Relaxed crystal structures

EuTa2O6 (P4/mmm), relaxed in r2SCAN:
{"group": "P4/mmm", "cell": {"a": 3.932, "c": 7.954}, "sites": [["Eu", "1a", 0, 0, 0], ["Ta", "2h", 0.5, 0.5, 0.2599], ["O", "1c", 0.5, 0.5, 0], ["O", "1d", 0.5, 0.5, 0.5], ["O", "4i", 0, 0.5, 0.2299]]}

EuTaO3 (Pm-3m), relaxed in r2SCAN:
{"group": "Pm-3m", "cell": {"a": 4.026}, "sites": [["Eu", "1a", 0, 0, 0], ["Ta", "1b", 0.5, 0.5, 0.5], ["O", "3c", 0, 0.5, 0.5]]}

Eu2Ta5O9 (P4/mmm), relaxed in r2SCAN:
{"group": "P4/mmm", "cell": {"a": 4.139, "c": 11.981}, "sites": [["Eu", "2h", 0.5, 0.5, 0.1715], ["Ta", "1a", 0, 0, 0], ["Ta", "2g", 0, 0, 0.3365], ["Ta", "2e", 0, 0.5, 0.5], ["O", "2f", 0, 0.5, 0], ["O", "2g", 0, 0, 0.162], ["O", "4i", 0, 0.5, 0.32], ["O", "1d", 0.5, 0.5, 0.5]]}

EuTa2B6 (Immm), relaxed in r2SCAN:
{"group": "Immm", "cell": {"a": 3.233, "b": 7.252, "c": 8.551}, "sites": [["Eu", "2a", 0, 0, 0], ["Ta", "4j", 0.5, 0, 0.3382], ["B", "8l", 0, 0.234, 0.303], ["B", "4h", 0, 0.1441, 0.5]]}

EuTaCrB6 (Imm2), relaxed in r2SCAN:
{"group": "Imm2", "cell": {"a": 3.165, "b": 6.923, "c": 8.46}, "sites": [["Eu", "2a", 0, 0, 0], ["Ta", "2b", 0.5, 0, 0.3434], ["Cr", "2b", 0.5, 0, 0.6584], ["B", "4d", 0, 0.245, 0.3057], ["B", "4d", 0, 0.2239, 0.7021], ["B", "4d", 0, 0.1401, 0.5095]]}

SrTaCrB6 (Imm2), relaxed in r2SCAN:
{"group": "Imm2", "cell": {"a": 3.171, "b": 7.019, "c": 8.537}, "sites": [["Sr", "2a", 0, 0, 0], ["Ta", "2b", 0.5, 0, 0.3441], ["Cr", "2b", 0.5, 0, 0.6597], ["B", "4d", 0, 0.2397, 0.3033], ["B", "4d", 0, 0.2236, 0.7033], ["B", "4d", 0, 0.1347, 0.5118]]}

EuTaWB6 (Imm2), relaxed in r2SCAN:
{"group": "Imm2", "cell": {"a": 3.17, "b": 7.171, "c": 8.56}, "sites": [["Eu", "2a", 0, 0, 0], ["Ta", "2b", 0.5, 0, 0.3444], ["W", "2b", 0.5, 0, 0.6579], ["B", "4d", 0, 0.2397, 0.3059], ["B", "4d", 0, 0.2334, 0.6982], ["B", "4d", 0, 0.1604, 0.5041]]}

EuTaWO6 (P4mm), relaxed in r2SCAN:
{"group": "P4mm", "cell": {"a": 3.9, "c": 7.919}, "sites": [["Eu", "1a", 0, 0, 0], ["Ta", "1b", 0.5, 0.5, 0.2671], ["W", "1b", 0.5, 0.5, 0.7459], ["O", "1b", 0.5, 0.5, 0.997], ["O", "1b", 0.5, 0.5, 0.5022], ["O", "2c", 0.5, 0, 0.2299], ["O", "2c", 0.5, 0, 0.7574]]}

EuTaW4B4 (P4/m), relaxed in r2SCAN:
{"group": "P4/m", "cell": {"a": 6.257, "c": 3.18}, "sites": [["Eu", "1a", 0, 0, 0], ["Ta", "1c", 0.5, 0.5, 0], ["W", "4k", 0.3369, 0.1761, 0.5], ["B", "4j", 0.1119, 0.3997, 0]]}
